Relaxed surfaces of LiBC (P63/mmc)

Miller indices refer to the conventional cell with roughly a = 2.7 Å, c = 7.0 Å. A slab's termination, or an adsorbate's site, needn't be the most stable one. Unless it was free, the lattice is the bulk crystal's, which may come from another functional.

A (11-20) slab (16 B, 16 C and 16 Li atoms), relaxed in r2SCAN+rVV10:
48
Lattice="4.7436 0 0 0 6.9811 0 0 0 25.015" pbc="T T F"
Li 0.211 3.734 6.898
Li 1.118 0.222 7.032
C 1.643 5.191 7.075
B 2.967 5.332 7.513
C 0.732 1.885 8.289
Li 2.302 3.378 8.331
B 0.877 5.234 8.457
C 4.05 5.22 8.495
B 4.14 1.767 8.706
B 1.526 1.726 9.682
C 3.087 1.738 9.722
Li 0.046 3.574 9.799
C 1.628 5.173 9.846
B 3.195 5.194 9.848
Li 0.026 6.855 9.754
C 0.753 1.689 11.068
B 3.926 1.711 11.096
Li 2.368 6.937 11.076
Li 2.387 3.466 11.152
B 0.833 5.184 11.205
C 3.996 5.19 11.21
B 1.546 1.696 12.44
C 3.121 1.699 12.443
Li 0.005 3.448 12.525
Li 4.739 6.939 12.49
C 1.622 5.189 12.572
B 3.197 5.186 12.575
C 0.748 1.699 13.805
B 3.911 1.693 13.81
Li 2.376 3.446 13.939
B 0.818 5.201 13.919
C 3.99 5.179 13.947
Li 2.357 6.956 13.863
Li 4.698 0.084 15.216
B 1.549 1.704 15.167
C 3.115 1.682 15.169
Li 4.717 3.364 15.261
C 1.657 5.228 15.293
B 3.218 5.217 15.333
B 0.604 5.257 16.309
C 0.694 1.729 16.52
B 3.867 1.743 16.558
C 4.011 5.375 16.726
Li 2.441 6.869 16.684
B 1.777 1.841 17.502
C 3.1 1.7 17.94
Li 3.626 3.712 17.983
Li 4.533 0.243 18.117

A (11-20) slab (16 B, 16 C and 16 Li atoms), relaxed in r2SCAN+rVV10:
48
Lattice="4.7436 0 0 0 6.9811 0 0 0 23.6456" pbc="T T F"
Li 0 0 6.671
Li 0 3.491 6.671
C 3.254 1.745 7.003
C 1.49 5.236 7.003
B 1.898 1.745 7.339
B 2.846 5.236 7.339
Li 2.372 0 8.445
C 0.844 1.745 8.391
B 4.01 1.745 8.365
Li 2.372 3.491 8.445
B 0.734 5.236 8.365
C 3.9 5.236 8.391
Li 0 0 9.74
Li 0 3.491 9.74
B 1.652 1.745 9.785
C 3.223 1.745 9.768
C 1.521 5.236 9.768
B 3.092 5.236 9.785
Li 2.372 0 11.149
C 0.839 1.745 11.138
B 4.005 1.745 11.136
Li 2.372 3.491 11.149
B 0.739 5.236 11.136
C 3.904 5.236 11.138
Li 0 0 12.497
B 1.633 1.745 12.509
C 3.211 1.745 12.508
Li 0 3.491 12.497
C 1.533 5.236 12.508
B 3.111 5.236 12.509
Li 2.372 0 13.905
C 0.851 1.745 13.877
B 4.024 1.745 13.861
Li 2.372 3.491 13.905
B 0.72 5.236 13.861
C 3.893 5.236 13.877
Li 0 0 15.201
Li 0 3.491 15.201
B 1.638 1.745 15.28
C 3.215 1.745 15.254
C 1.528 5.236 15.254
B 3.105 5.236 15.28
B 4.27 1.745 16.306
B 0.474 5.236 16.306
C 0.882 1.745 16.643
C 3.861 5.236 16.643
Li 2.372 0 16.975
Li 2.372 3.491 16.975

A (11-20) slab (24 B, 24 C and 24 Li atoms), relaxed in r2SCAN+rVV10 with the first 30 atoms held:
72
Lattice="4.7436 0 0 0 6.9811 0 0 0 30.4925" pbc="T T F"
Li 0 0 12.507
B 1.581 1.745 12.507
C 3.162 1.745 12.507
Li 0 3.491 12.507
C 1.581 5.236 12.507
B 3.162 5.236 12.507
Li 2.372 0 13.877
C 0.791 1.745 13.877
B 3.953 1.745 13.877
Li 2.372 3.491 13.877
B 0.791 5.236 13.877
C 3.953 5.236 13.877
Li 0 0 15.246
B 1.581 1.745 15.246
C 3.162 1.745 15.246
Li 0 3.491 15.246
C 1.581 5.236 15.246
B 3.162 5.236 15.246
Li 2.372 0 16.616
C 0.791 1.745 16.616
B 3.953 1.745 16.616
Li 2.372 3.491 16.616
B 0.791 5.236 16.616
C 3.953 5.236 16.616
Li 0 0 17.985
B 1.581 1.745 17.985
C 3.162 1.745 17.985
Li 0 3.491 17.985
C 1.581 5.236 17.985
B 3.162 5.236 17.985
Li 0.19 3.739 6.874
Li 1.117 0.252 7.033
C 1.613 5.203 7.022
B 2.94 5.344 7.452
C 0.748 1.897 8.335
Li 2.291 3.412 8.335
C 4.02 5.243 8.438
B 0.847 5.259 8.402
B 4.155 1.796 8.752
B 1.545 1.764 9.734
Li 0.02 6.878 9.731
C 3.107 1.776 9.775
Li 0.029 3.622 9.783
C 1.598 5.213 9.791
B 3.163 5.234 9.79
C 0.781 1.736 11.124
B 3.953 1.753 11.15
Li 2.374 3.513 11.138
B 0.801 5.231 11.148
C 3.963 5.237 11.149
Li 2.364 6.968 11.076
C 0.781 1.746 19.344
B 3.943 1.74 19.344
B 0.79 5.243 19.343
Li 2.37 0.022 19.355
Li 2.379 3.477 19.417
C 3.962 5.227 19.368
Li 4.715 0.131 20.71
B 1.581 1.743 20.702
C 3.146 1.722 20.702
C 1.636 5.267 20.718
Li 4.723 3.387 20.761
B 3.199 5.255 20.759
B 0.589 5.286 21.74
C 0.724 1.752 22.054
B 3.897 1.769 22.091
C 3.995 5.388 22.158
Li 2.452 6.902 22.158
B 1.804 1.854 23.04
C 3.13 1.713 23.47
Li 3.626 3.743 23.459
Li 4.553 0.248 23.619
